Relaxed structures from a DFT study of the recoil ejection of Br from the surface of initially bare monoclinic HfO2(-111), then modified (O replaced by 2 Br: 3.1 per nm²)

They can include metastable forms, forms that only their symmetry keeps from distorting, and reference structures, such as a clean host or a free molecule. Many lattices were held, and may come from another functional. Learned potentials proposed many of the starting structures, and made any amorphous part.

A slab (8 Br, 36 Hf and 68 O atoms), relaxed in r2SCAN with the first 36 atoms held:
112
Lattice="11.8704 0 0 -4.9449 11.0328 0 0 0 24.3" pbc="T T F"
O 7.925 3.174 2
O 2.319 6.852 2
O -3.286 10.529 2
O 10.59 0.415 2.448
O 4.985 4.093 2.448
O -0.62 7.771 2.448
O 4.385 0.5 2.553
O -1.22 4.177 2.553
O 5.045 7.855 2.553
O 8.164 0.628 2.949
Hf 9.442 2.306 2.904
O 2.559 4.306 2.949
Hf 3.837 5.984 2.904
O -3.046 7.983 2.949
Hf -1.768 9.662 2.904
O 1.771 1.988 3.135
O 8.036 5.665 3.135
O 2.431 9.343 3.135
Hf 3.791 2.556 3.16
Hf -1.815 6.234 3.16
Hf 4.451 9.911 3.16
Hf 6.25 0.095 3.445
Hf 0.579 0.316 3.425
Hf 0.645 3.773 3.445
Hf 6.844 3.994 3.425
Hf 6.91 7.45 3.445
Hf 1.239 7.671 3.425
O 5.826 2.099 3.943
O 0.221 5.776 3.943
O 6.486 9.454 3.943
O -0.571 2.208 4.154
O 5.695 5.886 4.154
O 0.089 9.564 4.154
O 8.513 3.061 4.492
O 2.908 6.738 4.492
O -2.697 10.416 4.492
O 3.714 2.896 5.11
O -1.878 6.562 5.132
O 4.401 10.241 5.12
O 6.632 0.152 5.496
O 1.014 3.846 5.5
O 7.313 7.51 5.512
O 0.232 0.271 5.726
O 6.502 3.963 5.724
O 0.903 7.649 5.743
Hf 5.465 2.039 6.035
Hf 6.175 9.356 6.015
Hf -0.137 5.728 6.065
O 4.217 0.426 6.238
O 4.891 7.774 6.191
Hf -0.282 2.254 6.277
O -1.376 4.085 6.284
Hf 5.978 5.932 6.3
Hf 0.373 9.618 6.3
O 9.671 1.654 6.529
Hf 8.538 3.468 6.481
O 4.048 5.378 6.543
Hf 2.935 7.195 6.452
O -1.564 9.05 6.54
Hf -2.686 10.862 6.452
Hf 8.386 0.107 6.722
Hf 2.766 3.809 6.724
Hf -2.789 7.458 6.783
O 1.747 1.836 7.049
O 8.07 5.463 7.073
O 2.472 9.202 7.069
O 7.234 1.916 7.203
O 1.645 5.626 7.251
O -3.97 9.292 7.276
O 4.439 2.93 7.547
O -1.118 6.571 7.619
O 5.166 10.189 7.575
O 0.465 10.006 8.347
O -0.268 2.637 8.398
O 6.05 6.442 8.356
O 3.247 7.26 8.577
O -2.417 10.969 8.576
O 8.881 3.375 8.674
O 8.17 0.13 8.842
O 2.363 3.678 8.82
O -3.232 7.352 8.87
O 6.451 3.836 9.142
Hf 7.755 5.382 9.122
Hf 1.51 1.706 9.164
Hf 2.136 9.04 9.158
O 5.551 1.333 9.274
Hf 7.367 1.998 9.392
Hf 2.05 5.699 9.41
O 0.9 7.5 9.417
Hf -3.576 9.35 9.433
O 0.177 0.166 9.457
Hf 4.47 3.244 9.547
Hf 5.221 10.449 9.511
O 0.113 5.136 9.659
Hf -1.098 6.973 9.739
O -1.531 8.946 9.737
Hf -1.198 3.683 9.805
O 4.085 5.201 9.82
O 6.355 8.774 9.803
Hf -0.722 10.882 9.799
Hf 4.909 7.167 9.874
O -2.358 5.3 10.121
O 3.276 1.697 10.195
O 3.944 9.029 10.166
Br 9.393 1.524 11.259
Br 6.763 6.245 11.548
Br 1.151 10.084 11.51
Br 0.614 2.82 11.569
Br -2.94 10.347 11.849
Br 6.077 2.741 11.859
Br 2.791 6.704 11.85
Br -0.935 6.993 12.308
